Relaxed structures from a DFT study of SiH3SiH2 adsorbed on Ni/Si-terminated NiSi(111) precovered with 1.9 acac per nm²

They can include metastable forms and reference structures, such as a clean host or a free molecule. Learned potentials proposed many of the starting structures, and made any amorphous part.

A slab (C15H26Ni56O6Si66), relaxed in rev-vdW-DF2 with the first 68 atoms held:
169
Lattice="12.7812 0 0 -2.3901 12.0786 0 0 0 27.5" pbc="T T F"
Si 12.391 1.375 6
Si 5.402 4.395 6
Si 11.195 7.415 6
Si 4.207 10.434 6
Ni 7.761 0.351 6.214
Ni 0.773 3.371 6.214
Ni 6.566 6.391 6.214
Ni -0.422 9.41 6.214
Si 2.795 2.331 6.349
Si 8.588 5.351 6.349
Si 1.6 8.37 6.349
Si 7.393 11.39 6.349
Si 8.068 2.721 6.425
Si 1.08 5.741 6.425
Si 6.873 8.76 6.425
Si -0.115 11.78 6.425
Ni 10.09 1.681 6.56
Ni 3.102 4.701 6.56
Ni 8.895 7.721 6.56
Ni 1.907 10.74 6.56
Si 5.46 0.657 6.774
Si 11.253 3.677 6.774
Si 4.265 6.697 6.774
Si 10.058 9.716 6.774
Ni 4.741 2.824 7.511
Ni 10.534 5.844 7.511
Ni 3.546 8.863 7.511
Ni 9.339 11.883 7.511
Ni 1.213 1.257 7.78
Ni 7.007 4.277 7.78
Ni 0.018 7.296 7.78
Ni 5.811 10.316 7.78
Si 7.483 0.404 8.517
Si 0.494 3.424 8.517
Si 6.288 6.443 8.517
Si -0.701 9.463 8.517
Ni 8.646 2.4 8.731
Ni 1.658 5.42 8.731
Ni 7.451 8.439 8.731
Ni 0.463 11.459 8.731
Si 10.668 1.36 8.866
Si 3.16 1.75 8.942
Si 3.68 4.379 8.866
Si 8.953 4.77 8.942
Si 9.473 7.399 8.866
Si 1.965 7.789 8.942
Si 2.485 10.419 8.866
Si 7.758 10.809 8.942
Ni 5.182 0.71 9.077
Ni 10.975 3.73 9.077
Ni 3.987 6.749 9.077
Ni 9.78 9.769 9.077
Si 6.345 2.706 9.291
Si -0.643 5.725 9.291
Si 5.15 8.745 9.291
Si -1.838 11.765 9.291
Ni -0.167 1.853 10.028
Ni 5.627 4.873 10.028
Ni -1.362 7.892 10.028
Ni 4.432 10.912 10.028
Ni 9.087 0.286 10.296
Ni 2.099 3.305 10.296
Ni 7.892 6.325 10.296
Ni 0.903 9.345 10.296
Si 8.368 2.453 11.033
Si 1.38 5.472 11.033
Si 7.173 8.492 11.033
Si 0.185 11.512 11.033
Ni 3.736 1.441 11.25
Ni 8.33 10.507 11.248
Ni 9.521 4.478 11.274
Ni 2.55 7.496 11.256
Si 5.76 0.381 11.403
Si 11.552 3.397 11.389
Si 4.056 3.791 11.411
Si 4.578 6.433 11.393
Si 9.837 6.843 11.38
Si 10.349 9.453 11.388
Si 2.855 9.836 11.43
Si 11.053 0.763 11.452
Ni -0.924 5.739 11.537
Ni 6.073 2.712 11.555
Ni 4.875 8.769 11.566
Ni -2.097 11.789 11.556
Si 1.449 1.726 11.838
Si 7.217 4.752 11.827
Si 0.268 7.735 11.812
Si 6.053 10.786 11.826
Ni 0.733 3.883 12.557
Ni -0.526 9.941 12.588
Ni 7.652 0.924 12.682
Ni 6.444 6.98 12.69
Ni 9.955 2.337 12.803
Ni 2.967 5.359 12.766
Ni 8.764 8.393 12.805
Ni 1.734 11.373 12.795
Ni 10.332 6.398 13.53
Si 3.447 1.384 13.617
Ni 4.621 3.431 13.613
Si 9.167 4.367 13.634
Si 2.249 7.396 13.645
Si 8.075 10.445 13.634
Ni 11.673 0.402 13.664
Ni 3.349 9.463 13.65
Si 11.874 2.799 13.923
Si -0.534 5.296 13.892
Si 10.712 8.702 13.918
Si 3.641 11.782 13.947
Si 4.832 5.768 13.955
Ni -0.068 7.56 14.011
Si -1.366 11.563 14.039
Ni 1.122 1.755 14.122
Si 6.681 2.508 14.098
Ni 6.894 4.756 14.085
Si 5.449 8.562 14.101
Ni 5.728 10.796 14.067
Si 9.459 0.645 14.2
Si 2.445 3.716 14.201
Si 8.209 6.721 14.208
Si 1.114 9.649 14.205
C 6.253 0.463 15.735
O 6.724 1.823 15.652
O 5.521 7.883 15.66
O 0.479 10.143 15.692
C -0.891 10.57 15.747
H 1.032 1.74 15.85
C 5.039 6.528 15.75
C 10.901 9.341 15.766
O 9.325 0.795 15.894
O 8.11 6.848 15.909
O -0.407 7.509 16.069
C 4.93 11.546 16.144
Si 1.514 3.204 16.248
C 6.1 5.527 16.166
H 9.947 9.688 16.189
H 4.266 1.053 16.297
C 7.463 5.689 16.304
H 3.066 7.189 16.332
C 6.29 11.722 16.296
C -1.32 8.213 16.547
H 0.248 3.919 16.617
H 5.694 4.61 16.603
H 9.295 4.593 16.574
H 4.529 10.628 16.584
H 8.113 10.639 16.585
C 5.071 0.406 16.683
H 3.413 5.491 16.747
C 3.846 6.5 16.69
H 2.283 11.464 16.772
H 2.067 0.147 17.007
C -1.039 11.396 17.015
C 8.326 4.739 17.078
C 7.146 10.787 17.092
H -2.056 11.809 17.099
H 7.838 3.763 17.209
H 6.662 9.813 17.24
H 5.369 0.773 17.68
H 4.151 6.815 17.703
H 9.843 7.586 17.745
H 4.294 3.195 17.892
C 10.897 7.882 17.893
H -0.827 10.781 17.906
H 8.536 5.176 18.07
H 7.359 11.25 18.071
Si 2.844 2.997 18.183
H -1.328 7.059 18.357
H 10.893 8.766 18.549
H 2.677 1.685 18.88
H 2.401 4.084 19.109

A slab (C15H26Ni56O6Si66), relaxed in rev-vdW-DF2 with the first 68 atoms held:
169
Lattice="12.7812 0 0 -2.3901 12.0786 0 0 0 27.5" pbc="T T F"
Si 12.391 1.375 6
Si 5.402 4.395 6
Si 11.195 7.415 6
Si 4.207 10.434 6
Ni 7.761 0.351 6.214
Ni 0.773 3.371 6.214
Ni 6.566 6.391 6.214
Ni -0.422 9.41 6.214
Si 2.795 2.331 6.349
Si 8.588 5.351 6.349
Si 1.6 8.37 6.349
Si 7.393 11.39 6.349
Si 8.068 2.721 6.425
Si 1.08 5.741 6.425
Si 6.873 8.76 6.425
Si -0.115 11.78 6.425
Ni 10.09 1.681 6.56
Ni 3.102 4.701 6.56
Ni 8.895 7.721 6.56
Ni 1.907 10.74 6.56
Si 5.46 0.657 6.774
Si 11.253 3.677 6.774
Si 4.265 6.697 6.774
Si 10.058 9.716 6.774
Ni 4.741 2.824 7.511
Ni 10.534 5.844 7.511
Ni 3.546 8.863 7.511
Ni 9.339 11.883 7.511
Ni 1.213 1.257 7.78
Ni 7.007 4.277 7.78
Ni 0.018 7.296 7.78
Ni 5.811 10.316 7.78
Si 7.483 0.404 8.517
Si 0.494 3.424 8.517
Si 6.288 6.443 8.517
Si -0.701 9.463 8.517
Ni 8.646 2.4 8.731
Ni 1.658 5.42 8.731
Ni 7.451 8.439 8.731
Ni 0.463 11.459 8.731
Si 10.668 1.36 8.866
Si 3.16 1.75 8.942
Si 3.68 4.379 8.866
Si 8.953 4.77 8.942
Si 9.473 7.399 8.866
Si 1.965 7.789 8.942
Si 2.485 10.419 8.866
Si 7.758 10.809 8.942
Ni 5.182 0.71 9.077
Ni 10.975 3.73 9.077
Ni 3.987 6.749 9.077
Ni 9.78 9.769 9.077
Si 6.345 2.706 9.291
Si -0.643 5.725 9.291
Si 5.15 8.745 9.291
Si -1.838 11.765 9.291
Ni -0.167 1.853 10.028
Ni 5.627 4.873 10.028
Ni -1.362 7.892 10.028
Ni 4.432 10.912 10.028
Ni 9.087 0.286 10.296
Ni 2.099 3.305 10.296
Ni 7.892 6.325 10.296
Ni 0.903 9.345 10.296
Si 8.368 2.453 11.033
Si 1.38 5.472 11.033
Si 7.173 8.492 11.033
Si 0.185 11.512 11.033
Ni 3.731 1.442 11.24
Ni 2.546 7.489 11.247
Ni 9.528 4.472 11.258
Ni 8.339 10.505 11.26
Si 5.755 0.365 11.402
Si 11.035 0.776 11.412
Si 11.543 3.4 11.407
Si 4.053 3.808 11.4
Si 4.573 6.436 11.403
Si 9.845 6.817 11.442
Si 10.35 9.424 11.431
Ni 6.068 2.711 11.543
Si 2.864 9.832 11.457
Ni -0.911 5.739 11.555
Ni 4.887 8.773 11.575
Ni -2.117 11.764 11.554
Si 1.435 1.719 11.803
Si 7.245 4.721 11.825
Si 0.265 7.755 11.768
Si 6.049 10.783 11.752
Ni 7.694 0.882 12.567
Ni 0.654 3.939 12.667
Ni 6.466 6.941 12.665
Ni -0.547 9.976 12.681
Ni 9.926 2.301 12.805
Ni 2.96 5.37 12.793
Ni 8.752 8.372 12.828
Ni 1.757 11.402 12.805
Ni 11.543 0.392 13.59
Si 3.425 1.373 13.602
Ni 4.589 3.423 13.57
Ni 10.42 6.436 13.635
Si 2.223 7.423 13.644
Si 7.968 10.41 13.641
Si 9.249 4.377 13.655
Ni 3.398 9.48 13.653
Si 6.546 2.372 13.926
Si 11.823 2.707 13.937
Si 4.882 5.713 13.944
Ni -0.087 7.722 13.948
Ni 5.645 10.738 13.916
Ni 1.128 1.734 14.043
Si -1.536 11.586 14.023
Si 3.677 11.869 13.953
Ni 6.924 4.639 14.053
Si -0.303 5.502 14.113
Si 5.489 8.527 14.086
Si 10.649 8.745 14.067
Si 2.434 3.686 14.182
Si 8.217 6.644 14.206
Si 1.188 9.699 14.23
Si 9.33 0.572 14.26
O -0.195 4.782 15.644
O 5.521 7.836 15.623
O -1.569 11.018 15.606
C -0.671 3.425 15.731
C 5.075 6.469 15.722
C 10.78 9.654 15.823
O 2.375 3.736 15.885
O 8.112 6.9 15.897
O 1.041 10.075 15.876
C 0.388 2.399 16.096
H 3.03 6.964 16.185
H 8.725 10.27 16.155
C 1.75 2.565 16.254
H 10.082 3.879 16.286
C 6.161 5.557 16.266
Si 8.637 0.601 16.535
H -0.02 1.475 16.517
H 3.591 1.484 16.512
C 7.459 5.903 16.548
C 3.872 6.427 16.647
C -0.938 8.883 16.552
C 10.964 3.381 16.714
C 0.383 9.174 16.675
C 9.517 9.707 16.672
H 5.775 4.698 16.824
H 3.546 5.399 16.843
H 8.237 1.999 16.927
H 9.137 8.7 16.89
H 3.172 11.821 16.878
C 2.619 1.614 17.015
H 10.691 2.348 16.961
H 2.139 0.633 17.134
H 4.649 9.887 17.085
H -1.315 8.092 17.208
H 9.844 0.257 17.366
H 2.242 8.386 17.404
Si 4.5 11.341 17.374
H 9.3 5.335 17.498
H 11.253 3.898 17.645
H 4.128 6.922 17.599
H 9.74 10.229 17.618
C 8.222 5.323 17.694
C 1.24 8.633 17.774
H 7.89 4.303 17.93
H 2.824 2.048 18.009
H 0.786 7.753 18.247
H 1.369 9.415 18.543
H 8.039 5.953 18.582
H 4.522 11.538 18.865

A slab (C15H26Ni56O6Si66), relaxed in rev-vdW-DF2 with the first 68 atoms held:
169
Lattice="12.7812 0 0 -2.3901 12.0786 0 0 0 27.5" pbc="T T F"
Si 12.391 1.375 6
Si 5.402 4.395 6
Si 11.195 7.415 6
Si 4.207 10.434 6
Ni 7.761 0.351 6.214
Ni 0.773 3.371 6.214
Ni 6.566 6.391 6.214
Ni -0.422 9.41 6.214
Si 2.795 2.331 6.349
Si 8.588 5.351 6.349
Si 1.6 8.37 6.349
Si 7.393 11.39 6.349
Si 8.068 2.721 6.425
Si 1.08 5.741 6.425
Si 6.873 8.76 6.425
Si -0.115 11.78 6.425
Ni 10.09 1.681 6.56
Ni 3.102 4.701 6.56
Ni 8.895 7.721 6.56
Ni 1.907 10.74 6.56
Si 5.46 0.657 6.774
Si 11.253 3.677 6.774
Si 4.265 6.697 6.774
Si 10.058 9.716 6.774
Ni 4.741 2.824 7.511
Ni 10.534 5.844 7.511
Ni 3.546 8.863 7.511
Ni 9.339 11.883 7.511
Ni 1.213 1.257 7.78
Ni 7.007 4.277 7.78
Ni 0.018 7.296 7.78
Ni 5.811 10.316 7.78
Si 7.483 0.404 8.517
Si 0.494 3.424 8.517
Si 6.288 6.443 8.517
Si -0.701 9.463 8.517
Ni 8.646 2.4 8.731
Ni 1.658 5.42 8.731
Ni 7.451 8.439 8.731
Ni 0.463 11.459 8.731
Si 10.668 1.36 8.866
Si 3.16 1.75 8.942
Si 3.68 4.379 8.866
Si 8.953 4.77 8.942
Si 9.473 7.399 8.866
Si 1.965 7.789 8.942
Si 2.485 10.419 8.866
Si 7.758 10.809 8.942
Ni 5.182 0.71 9.077
Ni 10.975 3.73 9.077
Ni 3.987 6.749 9.077
Ni 9.78 9.769 9.077
Si 6.345 2.706 9.291
Si -0.643 5.725 9.291
Si 5.15 8.745 9.291
Si -1.838 11.765 9.291
Ni -0.167 1.853 10.028
Ni 5.627 4.873 10.028
Ni -1.362 7.892 10.028
Ni 4.432 10.912 10.028
Ni 9.087 0.286 10.296
Ni 2.099 3.305 10.296
Ni 7.892 6.325 10.296
Ni 0.903 9.345 10.296
Si 8.368 2.453 11.033
Si 1.38 5.472 11.033
Si 7.173 8.492 11.033
Si 0.185 11.512 11.033
Ni 8.323 10.507 11.247
Ni 3.747 1.446 11.255
Ni 9.519 4.475 11.274
Ni 2.549 7.491 11.261
Si 5.76 0.377 11.407
Si 11.546 3.386 11.406
Si 4.049 3.79 11.435
Si 4.556 6.412 11.413
Si 9.838 6.84 11.382
Si 10.342 9.457 11.384
Si 2.855 9.833 11.431
Si 11.049 0.767 11.466
Ni -0.925 5.731 11.536
Ni 6.069 2.714 11.561
Ni 4.873 8.76 11.567
Ni -2.096 11.799 11.569
Si 1.464 1.718 11.74
Si 7.215 4.75 11.828
Si 0.272 7.726 11.817
Si 6.045 10.789 11.826
Ni 0.721 3.88 12.539
Ni -0.525 9.918 12.571
Ni 7.644 0.929 12.682
Ni 6.439 6.97 12.678
Ni 9.956 2.35 12.812
Ni 2.944 5.312 12.817
Ni 8.762 8.396 12.805
Ni 1.73 11.368 12.792
Ni 10.337 6.398 13.532
Si 3.399 1.36 13.639
Ni 4.574 3.419 13.64
Si 9.163 4.37 13.635
Si 8.059 10.447 13.63
Ni 11.657 0.396 13.674
Si 2.247 7.383 13.654
Ni 3.347 9.456 13.65
Ni 1.076 1.679 13.898
Si -0.524 5.285 13.89
Si 10.708 8.704 13.928
Si 11.887 2.789 13.984
Si 4.814 5.762 13.977
Ni -0.073 7.558 14.02
Si -1.37 11.54 14.006
Si 3.629 11.782 13.952
Si 6.649 2.515 14.095
Ni 6.886 4.762 14.085
Si 5.47 8.578 14.07
Ni 5.72 10.809 14.064
Si 9.452 0.66 14.205
Si 8.212 6.719 14.2
Si 1.109 9.648 14.206
Si 2.345 3.593 14.278
O 6.723 1.828 15.645
O 5.585 7.905 15.624
C 6.245 0.471 15.736
O 0.475 10.177 15.683
C -0.898 10.605 15.719
C 5.08 6.564 15.753
C 10.904 9.369 15.774
O 9.314 0.798 15.898
O 8.147 6.849 15.903
O -0.401 7.539 16.069
C 4.919 11.548 16.136
C 6.129 5.548 16.162
H 9.952 9.712 16.204
H 4.273 1.092 16.32
C 7.493 5.7 16.308
C 6.28 11.722 16.29
H 3.121 7.25 16.359
Si 1.562 3.788 16.527
H 5.713 4.64 16.608
H 9.313 4.586 16.578
C -1.297 8.256 16.56
H 4.516 10.63 16.575
H 8.106 10.644 16.583
C 5.07 0.429 16.693
C 3.925 6.597 16.734
H 1.983 0.317 16.817
H 0.378 2.893 16.755
H 1.081 5.188 16.782
H 2.265 11.494 16.785
H 3.511 5.593 16.889
C -1.063 11.52 16.922
H -2.101 11.881 16.993
C 8.348 4.747 17.085
C 7.136 10.785 17.085
H 7.849 3.779 17.229
H 6.654 9.808 17.225
H 5.383 0.79 17.688
H 4.269 6.987 17.707
H 9.907 7.665 17.832
H 4.492 3.417 17.932
C 10.967 7.957 17.931
H -0.794 11.002 17.858
H 8.569 5.192 18.071
H 7.341 11.243 18.068
Si 3.05 3.225 18.274
H -1.245 7.141 18.394
H 10.994 8.856 18.565
H 2.869 1.798 18.679
H 2.752 4.082 19.464

A slab (C15H26Ni56O6Si66), relaxed in rev-vdW-DF2 with the first 68 atoms held:
169
Lattice="12.7812 0 0 -2.3901 12.0786 0 0 0 27.5" pbc="T T F"
Si 12.391 1.375 6
Si 5.402 4.395 6
Si 11.195 7.415 6
Si 4.207 10.434 6
Ni 7.761 0.351 6.214
Ni 0.773 3.371 6.214
Ni 6.566 6.391 6.214
Ni -0.422 9.41 6.214
Si 2.795 2.331 6.349
Si 8.588 5.351 6.349
Si 1.6 8.37 6.349
Si 7.393 11.39 6.349
Si 8.068 2.721 6.425
Si 1.08 5.741 6.425
Si 6.873 8.76 6.425
Si -0.115 11.78 6.425
Ni 10.09 1.681 6.56
Ni 3.102 4.701 6.56
Ni 8.895 7.721 6.56
Ni 1.907 10.74 6.56
Si 5.46 0.657 6.774
Si 11.253 3.677 6.774
Si 4.265 6.697 6.774
Si 10.058 9.716 6.774
Ni 4.741 2.824 7.511
Ni 10.534 5.844 7.511
Ni 3.546 8.863 7.511
Ni 9.339 11.883 7.511
Ni 1.213 1.257 7.78
Ni 7.007 4.277 7.78
Ni 0.018 7.296 7.78
Ni 5.811 10.316 7.78
Si 7.483 0.404 8.517
Si 0.494 3.424 8.517
Si 6.288 6.443 8.517
Si -0.701 9.463 8.517
Ni 8.646 2.4 8.731
Ni 1.658 5.42 8.731
Ni 7.451 8.439 8.731
Ni 0.463 11.459 8.731
Si 10.668 1.36 8.866
Si 3.16 1.75 8.942
Si 3.68 4.379 8.866
Si 8.953 4.77 8.942
Si 9.473 7.399 8.866
Si 1.965 7.789 8.942
Si 2.485 10.419 8.866
Si 7.758 10.809 8.942
Ni 5.182 0.71 9.077
Ni 10.975 3.73 9.077
Ni 3.987 6.749 9.077
Ni 9.78 9.769 9.077
Si 6.345 2.706 9.291
Si -0.643 5.725 9.291
Si 5.15 8.745 9.291
Si -1.838 11.765 9.291
Ni -0.167 1.853 10.028
Ni 5.627 4.873 10.028
Ni -1.362 7.892 10.028
Ni 4.432 10.912 10.028
Ni 9.087 0.286 10.296
Ni 2.099 3.305 10.296
Ni 7.892 6.325 10.296
Ni 0.903 9.345 10.296
Si 8.368 2.453 11.033
Si 1.38 5.472 11.033
Si 7.173 8.492 11.033
Si 0.185 11.512 11.033
Ni 3.731 1.443 11.241
Ni 2.544 7.489 11.249
Ni 9.528 4.471 11.259
Ni 8.339 10.505 11.26
Si 5.757 0.366 11.401
Si 11.035 0.775 11.414
Si 11.544 3.399 11.407
Si 4.053 3.808 11.4
Si 4.572 6.437 11.403
Si 9.846 6.817 11.439
Si 10.351 9.425 11.428
Ni 6.068 2.712 11.542
Si 2.864 9.832 11.456
Ni -0.911 5.738 11.554
Ni 4.887 8.774 11.575
Ni -2.116 11.765 11.554
Si 1.435 1.719 11.803
Si 7.246 4.721 11.826
Si 0.264 7.756 11.777
Si 6.05 10.782 11.752
Ni 7.696 0.881 12.566
Ni 0.654 3.94 12.668
Ni 6.466 6.94 12.663
Ni -0.546 9.977 12.68
Ni 9.926 2.3 12.806
Ni 2.96 5.37 12.793
Ni 8.75 8.37 12.822
Ni 1.759 11.405 12.803
Ni 11.545 0.39 13.593
Si 3.424 1.373 13.602
Ni 4.589 3.422 13.569
Ni 10.421 6.435 13.63
Si 2.227 7.425 13.645
Si 7.97 10.409 13.643
Si 9.25 4.376 13.654
Ni 3.402 9.481 13.652
Si 6.547 2.371 13.926
Si 11.823 2.707 13.938
Si 4.884 5.711 13.943
Ni 5.646 10.736 13.917
Ni 1.127 1.734 14.044
Ni -0.084 7.729 13.964
Si -1.534 11.586 14.026
Si 3.68 11.87 13.954
Ni 6.926 4.638 14.055
Si -0.3 5.505 14.112
Si 5.489 8.524 14.087
Si 10.645 8.747 14.051
Si 2.434 3.686 14.182
Si 8.218 6.643 14.203
Si 1.195 9.707 14.226
Si 9.331 0.57 14.26
O -0.197 4.784 15.644
O 5.523 7.831 15.624
O -1.556 11.007 15.606
C -0.672 3.428 15.731
C 5.081 6.462 15.721
C 10.787 9.643 15.808
O 2.374 3.737 15.885
O 8.117 6.901 15.894
O 1.049 10.071 15.877
C 0.387 2.402 16.097
H 3.033 6.942 16.186
H 8.741 10.264 16.175
C 1.748 2.566 16.254
H 10.081 3.883 16.285
C 6.17 5.551 16.261
Si 8.639 0.6 16.536
H -0.022 1.478 16.519
H 3.589 1.485 16.512
C 7.467 5.904 16.547
C -0.925 8.844 16.501
C 3.881 6.415 16.648
C 0.395 9.14 16.643
C 10.962 3.383 16.713
C 9.537 9.691 16.676
H 5.786 4.692 16.82
H 3.563 5.384 16.848
H 8.239 1.998 16.929
H 9.156 8.684 16.887
H 3.175 11.819 16.881
C 2.617 1.616 17.016
H 10.688 2.35 16.959
H 2.138 0.635 17.136
H -1.301 8.029 17.127
H 4.652 9.886 17.087
H 9.847 0.256 17.365
H 2.267 8.397 17.38
Si 4.502 11.34 17.376
H 9.307 5.344 17.503
H 11.251 3.899 17.645
H 4.134 6.914 17.599
H 9.777 10.201 17.625
C 8.229 5.329 17.696
C 1.245 8.572 17.733
H 7.899 4.309 17.933
H 2.824 2.05 18.01
H 0.821 7.642 18.135
H 8.04 5.961 18.582
H 1.31 9.307 18.554
H 4.526 11.537 18.868
